Relaxed point defects in Ga2SiSe (I-42d)

Each is one defect in a periodic cell, named by the atoms that it adds and removes. Nearby atoms may have rearranged, and its site needn't be the most stable one. Unless it was free, the lattice is the bulk crystal's, which may come from another functional.

One Se vacancy (Ga24Se11Si12, charge +2), relaxed in r2SCAN+rVV10:
47
Lattice="2.8291 -8.4873 -5.7193 2.8291 8.4873 -5.7193 8.4873 -2.8291 5.7193" pbc="T T T"
Si 5.591 -2.842 -8.635
Ga 7.258 -1.765 -7.407
Ga 4.032 1.746 -7.398
Ga 4.266 -4.14 -7.144
Se 5.67 -5.663 -5.72
Si 8.461 -2.809 -5.688
Si 2.819 2.823 -5.695
Ga 4.11 -7.101 -4.333
Ga 7.203 -4.263 -4.285
Ga 12.866 -4.216 -4.344
Ga 9.755 -1.36 -4.338
Ga 4.121 4.267 -4.328
Ga 3.891 -1.627 -4.047
Ga 7.416 1.627 -4.031
Se 5.676 -8.487 -2.897
Si 2.889 -5.667 -2.895
Si 8.487 -5.657 -2.854
Se 11.267 -2.825 -2.921
Se 11.321 2.81 -2.867
Se 5.65 -2.866 -2.814
Si 8.491 -0.056 -2.818
Si 2.829 0.057 -2.83
Se 5.639 2.868 -2.832
Ga 9.912 -10.046 -1.465
Ga 7.09 -6.946 -1.421
Ga 4.208 -4.399 -1.379
Ga 9.882 -4.374 -1.422
Ga 1.415 -1.292 -1.44
Ga 7.059 -1.288 -1.387
Ga 4.272 1.271 -1.396
Ga 9.889 1.293 -1.415
Ga 7.077 4.423 -1.403
Se 8.5 -8.495 -0.016
Si 5.667 -5.665 -0.015
Si 11.326 -5.67 -0.042
Se 2.835 -2.817 -0.002
Se 8.486 -2.838 0.01
Si 5.684 0.015 0.013
Se 8.472 2.841 -0.001
Ga 10.041 -7.084 1.416
Ga 6.934 -4.246 1.443
Ga 4.42 -1.409 1.419
Ga 10.014 -1.431 1.425
Ga 6.938 1.426 1.447
Se 8.494 0.002 2.85
Si 5.655 -2.832 2.855
Si 8.493 -2.823 5.675

One Se vacancy (Ga24Se11Si12, charge -2), relaxed in r2SCAN+rVV10:
47
Lattice="2.8291 -8.4873 -5.7193 2.8291 8.4873 -5.7193 8.4873 -2.8291 5.7193" pbc="T T T"
Si 5.677 -2.811 -8.648
Si 5.645 2.81 -8.596
Ga 6.586 -1.07 -7.173
Ga 4.676 1.07 -7.164
Ga 4.274 -3.984 -7.136
Si 8.22 -2.552 -5.831
Si 3.033 2.568 -5.814
Se 5.702 -5.562 -5.693
Se 5.661 5.603 -5.717
Si 3.105 -2.527 -5.622
Si 8.235 2.492 -5.604
Ga 12.833 -4.294 -4.376
Ga 9.747 -1.371 -4.37
Ga 4.13 -7.007 -4.34
Ga 4.618 -0.897 -4.321
Ga 6.736 0.858 -4.318
Ga 4.067 4.143 -4.308
Ga 7.271 -4.082 -4.232
Se 11.29 -2.851 -2.974
Se 5.654 -8.45 -2.935
Si 8.47 -0.053 -2.859
Se 11.308 2.804 -2.86
Si 8.5 -5.594 -2.81
Si 2.88 -0.023 -2.848
Se 5.62 2.805 -2.839
Si 8.436 5.656 -2.848
Se 5.654 -2.846 -2.746
Ga 9.927 -10.047 -1.463
Ga 10.002 1.119 -1.464
Ga 7.013 -6.899 -1.425
Ga 4.255 -4.511 -1.389
Ga 9.982 -4.37 -1.378
Ga 1.447 -1.298 -1.433
Ga 7.133 -1.346 -1.36
Ga 4.203 1.31 -1.381
Ga 6.874 4.518 -1.446
Se 8.426 2.826 -0.078
Se 8.581 -8.403 -0.032
Si 0.029 0.005 -0.025
Si 5.674 0.009 -0.013
Se 8.415 -2.944 0.116
Ga 10.229 -6.908 1.432
Ga 10.088 -1.454 1.443
Ga 4.385 -1.408 1.402
Ga 6.899 1.446 1.444
Ga 6.709 -4.442 1.485
Se 8.511 0.042 2.857

One Se vacancy (Ga24Se11Si12, charge -1, atomic moments summing to 0.5 μB), loosely relaxed in r2SCAN+rVV10:
47
Lattice="2.8291 -8.4873 -5.7193 2.8291 8.4873 -5.7193 8.4873 -2.8291 5.7193" pbc="T T T"
Si 5.635 -2.813 -8.63
Ga 6.929 -1.403 -7.175
Ga 4.348 1.409 -7.166
Ga 4.254 -4.016 -7.113
Se 5.698 -5.584 -5.686
Si 8.397 -2.71 -5.731
Si 2.848 2.723 -5.739
Se 5.659 5.602 -5.721
Si 3.084 -2.543 -5.625
Si 8.265 2.532 -5.627
Ga 12.857 -4.249 -4.367
Ga 4.606 -0.866 -4.445
Ga 6.753 0.911 -4.401
Ga 4.135 -7.047 -4.334
Ga 9.786 -1.352 -4.326
Ga 4.076 4.191 -4.29
Ga 7.25 -4.143 -4.195
Se 5.679 -8.471 -2.912
Si 2.852 -5.672 -2.882
Se 11.289 -2.834 -2.936
Si 2.897 -0.018 -2.89
Si 8.429 -0.036 -2.891
Se 5.615 2.802 -2.867
Se 11.303 2.797 -2.862
Si 8.456 5.649 -2.854
Si 8.501 -5.627 -2.795
Se 5.642 -2.825 -2.795
Ga 1.469 -1.315 -1.472
Ga 9.884 1.209 -1.469
Ga 6.96 4.436 -1.456
Ga 9.92 -10.05 -1.448
Ga 7.042 -6.918 -1.394
Ga 4.276 -4.478 -1.401
Ga 9.959 -4.379 -1.367
Ga 7.115 -1.344 -1.385
Ga 4.205 1.306 -1.398
Si 0.056 -0.004 -0.052
Se 8.59 -8.422 -0.003
Si 5.668 0.004 -0.025
Se 8.435 2.835 -0.037
Se 8.405 -2.936 0.094
Ga 10.212 -6.917 1.443
Ga 4.397 -1.427 1.397
Ga 6.887 1.426 1.45
Ga 6.739 -4.426 1.474
Ga 10.026 -1.456 1.463
Se 8.495 0.035 2.875

One Si vacancy (Ga24Se12Si11, charge -4), loosely relaxed in r2SCAN+rVV10:
47
Lattice="2.8291 -8.4873 -5.7193 2.8291 8.4873 -5.7193 8.4873 -2.8291 5.7193" pbc="T T T"
Si 5.669 -2.653 -8.748
Ga 4.241 -3.948 -7.312
Ga 7.122 -1.58 -7.195
Ga 4.218 1.579 -7.22
Se 5.585 -5.573 -5.812
Si 8.49 -2.854 -5.712
Se 11.318 -0.115 -5.699
Se 5.614 -0.023 -5.712
Si 2.861 2.863 -5.739
Ga 3.702 -7.414 -4.787
Ga 13.351 -3.871 -4.751
Ga 7.178 -4.295 -4.333
Ga 7.193 1.404 -4.3
Ga 4.144 4.325 -4.329
Ga 3.963 -1.399 -4.238
Ga 9.733 -1.433 -4.246
Si 2.867 -5.805 -3.028
Si 8.473 -5.669 -2.851
Se 5.614 -2.84 -2.874
Se 5.649 2.829 -2.854
Se 11.315 2.784 -2.901
Se 5.7 -8.491 -2.835
Se 11.259 -2.828 -2.835
Si 8.44 -0.013 -2.847
Si 2.691 -0.014 -2.737
Ga 4.197 -4.499 -1.495
Ga 9.89 1.278 -1.458
Ga 7.118 -7.032 -1.393
Ga 9.848 -4.32 -1.421
Ga 7.006 -1.244 -1.4
Ga 4.166 1.296 -1.404
Ga 7.132 4.385 -1.417
Ga 10.342 -10.504 -0.983
Ga 1.151 -0.925 -0.974
Si 5.669 -5.694 -0.029
Si 11.266 -5.659 -0.032
Se 2.953 -2.822 0.034
Se 8.432 -2.789 0.043
Si 5.622 0.05 0.045
Se 8.556 2.865 -0.012
Ga 9.995 -7.143 1.404
Ga 6.998 1.478 1.395
Ga 6.876 -4.307 1.493
Ga 10.075 -1.339 1.479
Ga 4.516 -1.429 1.589
Se 8.481 0.07 2.814
Si 5.845 -2.819 3.029

One Si vacancy (Ga24Se12Si11, charge +2), relaxed in r2SCAN+rVV10:
47
Lattice="2.8291 -8.4873 -5.7193 2.8291 8.4873 -5.7193 8.4873 -2.8291 5.7193" pbc="T T T"
Si 5.767 -2.855 -8.646
Si 5.534 2.842 -8.524
Ga 4.227 -3.968 -7.182
Ga 7.031 -1.559 -7.105
Ga 4.191 1.429 -7.137
Se 5.665 -5.584 -5.759
Si 8.502 -2.831 -5.742
Se 11.309 0.022 -5.677
Si 2.834 2.773 -5.715
Si 8.468 2.815 -5.705
Se 5.616 5.655 -5.705
Se 5.59 -0.045 -5.643
Ga 13.31 -4.373 -4.73
Ga 7.205 -4.169 -4.262
Ga 9.825 -1.537 -4.253
Ga 7.252 1.316 -4.306
Ga 4.181 4.123 -4.276
Ga 3.938 -1.407 -4.107
Ga 4.427 -6.707 -3.992
Se 11.516 -2.926 -3.049
Se 5.679 -8.494 -2.878
Si 8.506 -5.603 -2.892
Si 8.523 -0.105 -2.888
Se 5.684 2.711 -2.861
Si 8.448 5.548 -2.908
Se 5.609 -2.825 -2.831
Se 11.29 2.804 -2.817
Si 2.576 -0.007 -2.633
Ga 9.542 -9.69 -1.771
Ga 9.972 -4.345 -1.512
Ga 9.902 1.176 -1.461
Ga 7.101 -6.867 -1.444
Ga 4.228 -4.385 -1.413
Ga 7.089 -1.297 -1.425
Ga 4.218 1.213 -1.413
Ga 7.028 4.315 -1.432
Ga 1.033 -1.216 -1.094
Se 8.561 2.822 -0.093
Si 11.313 -5.582 0.002
Se 8.509 -2.84 -0.014
Si 5.703 0.015 -0.017
Ga 10.067 -6.998 1.425
Ga 6.998 -4.277 1.393
Ga 4.421 -1.432 1.357
Ga 6.938 1.514 1.364
Ga 10.033 -1.444 1.456
Se 8.479 0.087 2.848

One Si vacancy (Ga24Se12Si11, charge -2), loosely relaxed in r2SCAN+rVV10:
47
Lattice="2.8291 -8.4873 -5.7193 2.8291 8.4873 -5.7193 8.4873 -2.8291 5.7193" pbc="T T T"
Si 5.749 -2.843 -8.659
Ga 4.269 -3.976 -7.176
Ga 4.271 1.501 -7.189
Ga 7.087 -1.562 -7.149
Si 8.498 2.738 -5.752
Se 5.706 -5.522 -5.73
Si 8.528 -2.831 -5.737
Si 2.863 2.784 -5.742
Se 5.658 5.608 -5.74
Se 5.55 -0.084 -5.625
Ga 13.347 -4.337 -4.745
Ga 4.166 -7.127 -4.414
Ga 7.207 -4.159 -4.269
Ga 9.867 -1.497 -4.299
Ga 7.246 1.284 -4.335
Ga 4.213 4.171 -4.313
Ga 3.752 -1.429 -3.984
Se 11.48 -2.918 -2.992
Se 5.719 -8.516 -2.878
Si 2.868 -5.732 -2.928
Si 8.491 -5.606 -2.877
Si 8.542 -0.105 -2.891
Se 5.704 2.719 -2.868
Se 11.331 2.76 -2.907
Se 5.587 -2.805 -2.82
Si 2.397 0.023 -2.477
Ga 7.124 -6.977 -1.46
Ga 9.947 -4.351 -1.465
Ga 9.957 1.215 -1.515
Ga 7.097 4.36 -1.463
Ga 4.21 -4.453 -1.407
Ga 7.08 -1.268 -1.418
Ga 4.163 1.257 -1.424
Ga 0.615 -0.015 -0.576
Se 8.553 -8.582 -0.074
Se 8.549 2.816 -0.084
Si 11.283 -5.644 0.033
Se 8.486 -2.832 0.007
Si 5.64 0.013 -0.015
Ga 6.91 1.506 1.349
Ga 9.999 -7.134 1.412
Ga 6.94 -4.371 1.43
Ga 4.405 -1.516 1.364
Ga 10.068 -1.383 1.489
Si 5.69 -2.883 2.811
Se 8.472 0.162 2.773
Ga 7.241 -1.62 4.14

One Si vacancy (Ga24Se12Si11, charge -3, atomic moments summing to 0.5 μB), loosely relaxed in r2SCAN+rVV10:
47
Lattice="2.8291 -8.4873 -5.7193 2.8291 8.4873 -5.7193 8.4873 -2.8291 5.7193" pbc="T T T"
Si 5.679 -2.622 -8.766
Ga 4.219 -3.902 -7.33
Ga 7.116 -1.56 -7.194
Ga 4.214 1.549 -7.223
Se 5.596 -5.529 -5.838
Si 8.481 -2.85 -5.721
Se 11.292 -0.096 -5.697
Se 5.594 -0.03 -5.696
Si 2.865 2.848 -5.74
Si 8.497 2.794 -5.735
Ga 13.324 -3.977 -4.878
Ga 3.809 -7.332 -4.826
Ga 7.169 -4.265 -4.318
Ga 7.178 1.4 -4.305
Ga 4.142 4.325 -4.34
Ga 3.937 -1.406 -4.209
Ga 9.724 -1.447 -4.245
Si 2.864 -5.829 -3.033
Se 5.694 -8.492 -2.866
Si 8.464 -5.654 -2.852
Se 5.607 -2.83 -2.862
Se 11.27 -2.845 -2.86
Si 8.433 -0.018 -2.858
Se 5.64 2.843 -2.864
Se 11.34 2.767 -2.887
Si 2.668 -0.004 -2.704
Ga 4.222 -4.517 -1.516
Ga 9.903 1.248 -1.478
Ga 7.09 -7.012 -1.419
Ga 9.845 -4.313 -1.425
Ga 7.017 -1.246 -1.395
Ga 4.181 1.305 -1.399
Ga 7.125 4.379 -1.411
Ga 10.194 -10.444 -0.9
Ga 1.223 -0.984 -0.904
Si 11.256 -5.645 -0.029
Se 8.446 -2.784 0.048
Si 5.64 0.056 0.045
Se 8.551 2.83 -0.025
Se 2.979 -2.828 0.053
Ga 10.007 -7.148 1.397
Ga 6.993 1.467 1.432
Ga 6.914 -4.314 1.491
Ga 10.07 -1.337 1.491
Ga 4.538 -1.42 1.588
Se 8.482 0.057 2.864
Si 5.856 -2.836 3.029

One Si vacancy (Ga24Se12Si11, charge +1, atomic moments summing to 0.5 μB), loosely relaxed in r2SCAN+rVV10:
47
Lattice="2.8291 -8.4873 -5.7193 2.8291 8.4873 -5.7193 8.4873 -2.8291 5.7193" pbc="T T T"
Ga 5.245 -1.324 -10.523
Si 5.798 -2.774 -8.64
Si 5.559 2.787 -8.549
Ga 4.259 -3.949 -7.184
Ga 7.109 -1.544 -7.093
Ga 4.158 1.49 -7.125
Se 5.519 -5.662 -5.727
Si 8.472 -2.865 -5.679
Se 11.283 -0.012 -5.676
Si 2.829 2.824 -5.675
Si 8.479 2.799 -5.717
Se 5.702 5.625 -5.705
Se 5.598 -0.024 -5.648
Ga 3.877 -7.286 -4.282
Ga 7.124 -4.268 -4.299
Ga 7.235 1.335 -4.297
Ga 4.195 4.169 -4.251
Ga 9.778 -1.552 -4.177
Ga 3.969 -1.406 -4.161
Se 5.666 -8.499 -2.871
Si 8.489 -5.606 -2.885
Se 11.444 -2.897 -2.936
Si 8.508 -0.052 -2.85
Se 11.292 2.762 -2.876
Si 8.47 5.552 -2.889
Se 5.617 -2.822 -2.84
Se 5.696 2.752 -2.827
Si 2.645 0.001 -2.674
Ga 9.565 -9.689 -1.754
Ga 7.082 -6.901 -1.472
Ga 4.263 -4.446 -1.48
Ga 9.92 -4.323 -1.481
Ga 7.059 -1.26 -1.418
Ga 9.878 1.235 -1.403
Ga 4.175 1.285 -1.37
Ga 7.064 4.348 -1.372
Ga 1.192 -1.346 -1.236
Si 11.291 -5.591 -0.01
Se 8.487 -2.803 0.013
Si 5.692 0.071 -0.003
Se 8.671 2.951 -0.021
Ga 6.979 1.578 1.346
Ga 10.081 -7.057 1.409
Ga 6.984 -4.279 1.383
Ga 4.439 -1.384 1.413
Ga 10.036 -1.415 1.476
Se 8.481 0.111 2.853

One Si vacancy (Ga24Se12Si11, charge -1, atomic moments summing to 0.6 μB), relaxed in r2SCAN+rVV10:
47
Lattice="2.8291 -8.4873 -5.7193 2.8291 8.4873 -5.7193 8.4873 -2.8291 5.7193" pbc="T T T"
Si 5.763 -2.819 -8.668
Ga 4.257 -3.971 -7.186
Ga 4.282 1.495 -7.181
Ga 7.074 -1.547 -7.131
Si 8.502 2.733 -5.753
Si 2.861 2.795 -5.754
Se 5.696 -5.521 -5.732
Si 8.512 -2.838 -5.737
Se 5.541 -0.08 -5.61
Ga 13.198 -4.265 -4.665
Ga 4.205 -7.168 -4.386
Ga 4.211 4.201 -4.354
Ga 7.207 -4.168 -4.264
Ga 9.847 -1.482 -4.316
Ga 7.234 1.302 -4.33
Ga 3.769 -1.457 -3.988
Se 11.463 -2.911 -2.998
Se 5.737 -8.532 -2.857
Si 2.877 -5.748 -2.926
Si 8.491 -5.614 -2.871
Si 8.538 -0.087 -2.893
Se 5.674 2.738 -2.888
Si 8.493 5.56 -2.93
Se 5.605 -2.809 -2.818
Si 2.44 0.047 -2.514
Ga 7.137 -6.988 -1.453
Ga 9.932 -4.354 -1.457
Ga 9.971 1.233 -1.53
Ga 7.059 4.349 -1.474
Ga 4.225 -4.449 -1.422
Ga 7.091 -1.266 -1.418
Ga 4.172 1.285 -1.408
Ga 0.699 -0.058 -0.597
Se 8.573 -8.603 -0.062
Se 8.538 2.819 -0.1
Si 11.278 -5.647 0.027
Se 2.829 -2.84 -0.043
Se 8.49 -2.832 0.016
Si 5.654 0.023 -0.023
Ga 10.02 -7.142 1.416
Ga 6.962 -4.393 1.425
Ga 4.421 -1.498 1.358
Ga 6.915 1.495 1.369
Ga 10.063 -1.373 1.473
Se 8.536 -5.701 2.831
Se 8.476 0.117 2.813
Ga 7.178 -1.684 4.141

One Ga vacancy (Ga23Se12Si12, charge -3), loosely relaxed in r2SCAN+rVV10:
47
Lattice="2.8291 -8.4873 -5.7193 2.8291 8.4873 -5.7193 8.4873 -2.8291 5.7193" pbc="T T T"
Si 5.655 -2.78 -8.612
Se 8.424 0.011 -8.611
Ga 4.31 1.656 -7.274
Ga 4.294 -4.077 -7.15
Ga 7.134 -1.555 -7.187
Si 2.877 2.845 -5.756
Se 5.617 -5.656 -5.742
Si 8.485 -2.839 -5.712
Se 5.637 -0.015 -5.721
Se 11.295 -0.026 -5.744
Si 3.041 -8.018 -5.302
Ga 7.181 -4.301 -4.362
Ga 12.992 -4.076 -4.342
Ga 4.043 -1.429 -4.262
Ga 9.749 -1.416 -4.292
Ga 7.215 1.397 -4.31
Ga 4.123 4.326 -4.337
Si 2.988 -6.052 -3.247
Si 8.434 -5.699 -2.865
Se 5.619 -2.882 -2.885
Se 5.663 2.855 -2.882
Se 11.257 -2.845 -2.833
Si 2.788 -0.013 -2.788
Si 8.458 -0.024 -2.847
Ga 4.078 -4.617 -1.614
Ga 6.997 -7.028 -1.469
Ga 9.916 1.272 -1.461
Ga 9.858 -4.437 -1.424
Ga 7.005 -1.287 -1.427
Ga 4.201 1.338 -1.401
Ga 7.098 4.401 -1.422
Ga 10.008 -10.184 -1.285
Ga 1.297 -1.06 -1.16
Si 5.607 -5.674 -0.073
Si 11.288 -5.7 0.011
Se 2.874 -2.778 0.007
Se 8.475 -2.829 0.008
Si 5.612 0.006 0.021
Se 8.525 2.848 -0.002
Ga 6.886 -4.307 1.414
Ga 10.1 -1.391 1.447
Ga 6.941 1.416 1.422
Ga 10.089 -7.195 1.488
Ga 4.381 -1.39 1.556
Se 8.477 -5.659 2.839
Si 5.735 -2.84 2.898
Se 8.494 0.014 2.856

One Ga vacancy (Ga23Se12Si12, charge -2, atomic moments summing to 0.5 μB), loosely relaxed in r2SCAN+rVV10:
47
Lattice="2.8291 -8.4873 -5.7193 2.8291 8.4873 -5.7193 8.4873 -2.8291 5.7193" pbc="T T T"
Si 5.657 -2.786 -8.607
Se 8.425 -0.01 -8.623
Ga 7.14 -1.568 -7.189
Ga 4.276 1.564 -7.242
Ga 4.306 -4.088 -7.146
Si 2.884 2.844 -5.759
Se 5.611 -5.668 -5.733
Si 8.485 -2.851 -5.714
Se 5.633 -0.038 -5.716
Se 11.255 -0.009 -5.736
Si 2.941 -7.997 -5.275
Ga 7.187 -4.31 -4.367
Ga 12.943 -4.089 -4.28
Ga 4.036 -1.439 -4.253
Ga 9.716 -1.42 -4.282
Ga 7.201 1.401 -4.313
Ga 4.121 4.319 -4.336
Si 2.87 -6.104 -3.269
Si 8.433 -5.703 -2.868
Se 5.629 -2.884 -2.893
Se 5.675 2.873 -2.886
Se 11.225 -2.86 -2.816
Si 2.818 0.023 -2.793
Si 8.462 0.001 -2.844
Ga 4.169 -4.674 -1.7
Ga 6.99 -7.031 -1.492
Ga 9.938 1.293 -1.462
Ga 9.84 -4.448 -1.412
Ga 7.018 -1.278 -1.425
Ga 4.226 1.365 -1.402
Ga 7.111 4.407 -1.422
Ga 9.965 -10.103 -1.302
Ga 1.415 -0.988 -1.097
Si 5.623 -5.686 -0.068
Si 11.298 -5.7 0.001
Se 2.872 -2.82 -0.03
Se 8.479 -2.824 0.007
Si 5.623 0.016 0.01
Se 8.544 2.861 0.007
Ga 10.062 -7.178 1.437
Ga 6.918 -4.301 1.416
Ga 10.092 -1.387 1.44
Ga 6.945 1.418 1.426
Ga 4.392 -1.399 1.519
Se 8.532 -5.615 2.901
Si 5.744 -2.841 2.886
Se 8.498 0.017 2.862

One interstitial Se atom (Ga24Se13Si12, charge -2), loosely relaxed in r2SCAN+rVV10:
49
Lattice="2.8291 -8.4873 -5.7193 2.8291 8.4873 -5.7193 8.4873 -2.8291 5.7193" pbc="T T T"
Si 5.736 -2.862 -8.606
Si 5.417 2.962 -8.531
Se 8.529 0.088 -8.414
Ga 4.284 -4.057 -7.172
Ga 7.11 -1.575 -7.134
Ga 4.171 1.487 -7.113
Se 11.419 -0.314 -5.871
Si 8.148 2.969 -5.907
Si 2.871 -2.829 -5.736
Si 8.516 -2.829 -5.656
Se 5.664 -0.022 -5.681
Se 5.683 -5.594 -5.638
Si 2.837 2.674 -5.563
Si 3.085 -8.266 -5.453
Se 5.721 5.64 -5.428
Ga 13.165 -4.473 -4.653
Ga 4.103 -1.439 -4.261
Ga 7.28 1.474 -4.288
Ga 7.264 -4.239 -4.197
Ga 9.85 -1.452 -4.233
Ga 4.135 4.102 -4.179
Ga 4.169 -6.817 -3.995
Se 11.368 -2.897 -2.862
Si 8.579 0.054 -2.863
Se 5.627 -2.81 -2.813
Si 8.598 5.536 -2.752
Si 8.426 -5.661 -2.672
Si 2.838 -0.107 -2.747
Se 5.687 2.741 -2.723
Ga 3.951 -4.21 -1.5
Ga 9.947 -4.35 -1.418
Ga 7.083 -1.172 -1.432
Se 10.875 3.31 -1.417
Ga 4.212 1.213 -1.307
Ga 7.109 4.314 -1.312
Ga 9.854 1.149 -1.165
Ga 7.138 -6.767 -1.023
Ga 1.643 -1.192 -1.02
Se 8.482 -2.758 -0.026
Si 5.614 -0.074 0.123
Se 8.272 2.675 0.243
Ga 6.696 -4.105 1.127
Ga 10.006 -7.195 1.183
Se 7.856 -6.202 1.421
Ga 10.032 -1.52 1.579
Ga 6.762 1.341 1.635
Ga 4.432 -1.422 1.708
Se 8.498 -0.033 2.925
Ga 7.305 -1.786 4.326

One interstitial Se atom (Ga24Se13Si12, charge -1, atomic moments summing to 0.5 μB), loosely relaxed in r2SCAN+rVV10:
49
Lattice="2.8291 -8.4873 -5.7193 2.8291 8.4873 -5.7193 8.4873 -2.8291 5.7193" pbc="T T T"
Si 5.793 0.013 -11.239
Si 5.409 2.923 -8.588
Si 5.72 -2.846 -8.517
Se 8.467 0.037 -8.481
Ga 4.304 -4.11 -7.111
Ga 7.102 -1.568 -7.062
Ga 4.211 1.536 -7.056
Se 11.367 -0.28 -5.895
Si 2.888 -2.836 -5.717
Se 5.656 -5.659 -5.615
Si 8.528 -2.83 -5.63
Se 5.668 -0.002 -5.635
Si 2.852 2.712 -5.516
Se 5.782 5.577 -5.482
Ga 7.272 1.505 -4.252
Ga 7.249 -4.26 -4.208
Ga 12.914 -4.272 -4.213
Ga 4.1 -1.44 -4.231
Ga 9.805 -1.394 -4.219
Ga 4.138 4.183 -4.173
Ga 4.063 -6.949 -4.098
Se 5.658 -2.817 -2.821
Se 11.324 -2.845 -2.792
Si 8.595 0.121 -2.809
Si 8.582 5.555 -2.823
Si 8.438 -5.683 -2.711
Si 2.852 -0.092 -2.717
Se 5.687 2.802 -2.715
Se 10.97 3.309 -1.75
Ga 4.034 -4.318 -1.576
Ga 9.917 -4.402 -1.375
Ga 7.107 -1.17 -1.428
Ga 4.246 1.24 -1.316
Ga 7.138 4.366 -1.323
Ga 7.067 -6.935 -1.242
Ga 9.893 1.227 -1.096
Ga 1.682 -1.279 -1.035
Si 5.403 -5.602 -0.217
Se 8.51 -2.759 -0.027
Si 5.657 -0.037 0.107
Se 8.387 2.782 0.265
Ga 6.694 -4.082 1.041
Ga 9.979 -7.176 1.172
Se 7.837 -6.184 1.538
Ga 10.045 -1.513 1.604
Ga 6.845 1.373 1.601
Ga 4.44 -1.398 1.651
Se 8.514 -0.038 2.948
Ga 7.261 -1.785 4.293

One interstitial Si atom (Ga24Se12Si13, charge +4), loosely relaxed in r2SCAN+rVV10:
49
Lattice="2.8291 -8.4873 -5.7193 2.8291 8.4873 -5.7193 8.4873 -2.8291 5.7193" pbc="T T T"
Si 5.741 -2.903 -8.583
Se 8.447 0.013 -8.587
Ga 4.264 1.51 -7.232
Ga 7.063 -1.409 -7.074
Ga 4.293 -4.151 -7.022
Se 5.67 -5.7 -5.674
Si 2.837 -2.804 -5.721
Si 8.417 -2.839 -5.726
Se 11.307 0.005 -5.704
Se 5.606 0.059 -5.692
Si 2.811 2.905 -5.672
Ga 7.192 -4.259 -4.276
Ga 12.898 -4.112 -4.303
Ga 4.138 -1.465 -4.27
Ga 9.745 -1.414 -4.341
Ga 7.272 1.426 -4.288
Ga 4.334 4.218 -4.292
Ga 4.067 -7.035 -4.234
Se 5.663 -2.855 -2.863
Se 11.28 -2.84 -2.856
Si 8.469 -0.069 -2.87
Si 8.453 -5.658 -2.842
Si 2.809 -5.571 -2.839
Si 2.863 -0.06 -2.847
Se 5.684 2.764 -2.832
Ga 9.896 1.317 -1.587
Ga 6.957 4.486 -1.542
Ga 7.053 -6.949 -1.418
Ga 4.274 -4.385 -1.405
Ga 9.898 -4.427 -1.445
Ga 1.429 -1.316 -1.439
Ga 7.068 -1.323 -1.431
Ga 4.221 1.239 -1.408
Ga 9.786 -10.131 -1.291
Si 5.682 -5.652 -0.001
Se 8.494 -2.864 -0.046
Se 2.874 -2.811 -0.009
Si 5.64 -0.06 -0.034
Si 0.1 0.036 -0.022
Se 8.497 2.846 -0.012
Ga 10.034 -7.058 1.406
Ga 6.942 -4.237 1.408
Ga 10.051 -1.585 1.402
Ga 6.769 1.404 1.406
Si 10.012 1.449 1.449
Ga 4.357 -1.394 1.463
Se 8.504 -5.631 2.831
Si 5.685 -2.817 2.829
Se 8.505 0 2.794

One interstitial Si atom (Ga24Se12Si13, charge -2), loosely relaxed in r2SCAN+rVV10:
49
Lattice="2.8291 -8.4873 -5.7193 2.8291 8.4873 -5.7193 8.4873 -2.8291 5.7193" pbc="T T T"
Si 5.613 -2.835 -8.637
Si 5.615 2.837 -8.578
Ga 7.507 -1.983 -7.591
Ga 4.328 1.435 -7.166
Ga 4.231 -4.031 -7.115
Se 5.608 -5.634 -5.718
Si 8.658 -2.985 -5.704
Si 14.031 -2.795 -5.684
Se 7.186 -0.701 -5.668
Se 11.253 0.016 -5.747
Si 8.388 2.84 -5.678
Se 5.602 5.656 -5.738
Si 5.232 0.389 -5.3
Ga 3.973 4.209 -4.354
Ga 4.048 -7.046 -4.309
Ga 7.204 -4.25 -4.311
Ga 3.982 -1.317 -4.264
Ga 9.62 -1.326 -4.289
Ga 12.809 -4.16 -4.195
Ga 6.914 1.65 -4.161
Se 5.721 -8.501 -3.074
Se 5.626 -2.786 -2.915
Si 8.417 0.198 -2.906
Se 11.293 2.831 -2.86
Si 8.414 -5.67 -2.838
Se 11.235 -2.798 -2.836
Si 2.695 -0.018 -2.768
Se 5.534 3.072 -2.661
Ga 9.859 -10.018 -1.463
Ga 4.249 -4.366 -1.472
Ga 7.11 -1.214 -1.522
Ga 6.956 -6.932 -1.41
Ga 9.869 -4.401 -1.434
Ga 9.911 1.212 -1.389
Ga 4.202 1.288 -1.449
Ga 1.294 -1.252 -1.346
Ga 7.286 4.324 -1.321
Si 11.356 -0.091 -0.093
Si 5.682 0.01 -0.083
Si 11.275 -5.624 0.03
Se 8.464 -2.806 -0.039
Se 8.587 2.731 0.087
Ga 4.438 -1.44 1.309
Ga 10.021 -7.08 1.403
Ga 6.919 -4.245 1.385
Ga 10.054 -1.411 1.42
Ga 6.869 1.412 1.438
Si 5.661 -2.829 2.814
Se 8.473 0.031 2.859

One interstitial Si atom (Ga24Se12Si13, charge -4), relaxed in r2SCAN+rVV10:
49
Lattice="2.8291 -8.4873 -5.7193 2.8291 8.4873 -5.7193 8.4873 -2.8291 5.7193" pbc="T T T"
Si 5.531 -2.93 -8.677
Se 8.432 -0.037 -8.628
Si 5.541 2.817 -8.634
Ga 6.925 -1.61 -7.242
Ga 4.072 1.557 -7.21
Ga 4.269 -4.15 -7.062
Si 8.402 2.687 -5.887
Si 8.347 -2.82 -5.763
Se 5.52 -0.029 -5.791
Se 5.679 -5.735 -5.689
Si 2.905 -2.812 -5.663
Si 2.838 8.364 -5.725
Se 11.136 -0.082 -5.635
Ga 12.773 -4.296 -4.376
Ga 7.119 1.37 -4.375
Ga 4.118 4.311 -4.428
Ga 4.002 -7.108 -4.323
Ga 9.545 -1.347 -4.312
Ga 7.191 -4.27 -4.248
Ga 4.118 -1.477 -4.177
Si 8.561 -5.736 -2.962
Se 11.191 -2.855 -2.936
Si 8.392 0.073 -2.855
Se 5.625 2.895 -2.941
Se 5.719 -2.84 -2.844
Si 2.953 0.012 -2.833
Se 10.661 -8.081 -1.825
Ga 9.982 1.524 -1.796
Ga 4.27 -4.435 -1.6
Ga 7.136 -7.016 -1.468
Ga 9.923 -4.546 -1.456
Ga 7.021 4.595 -1.546
Ga 4.349 1.279 -1.428
Ga 1.611 -1.26 -1.33
Ga 7.764 -0.795 -0.759
Se 8.432 3.027 -0.295
Si 11.26 0.29 -0.229
Se 8.478 -3.11 -0.07
Se 3.005 -2.888 0.009
Si 5.753 0.123 0.064
Si 9.297 0.085 0.943
Ga 6.741 -4.318 1.235
Ga 9.954 -7.099 1.305
Ga 4.482 -1.315 1.376
Ga 7.269 1.371 1.503
Ga 9.414 -1.965 2.032
Se 8.568 -5.431 2.657
Si 5.686 -2.8 2.738
Ga 7.68 -2.004 3.718
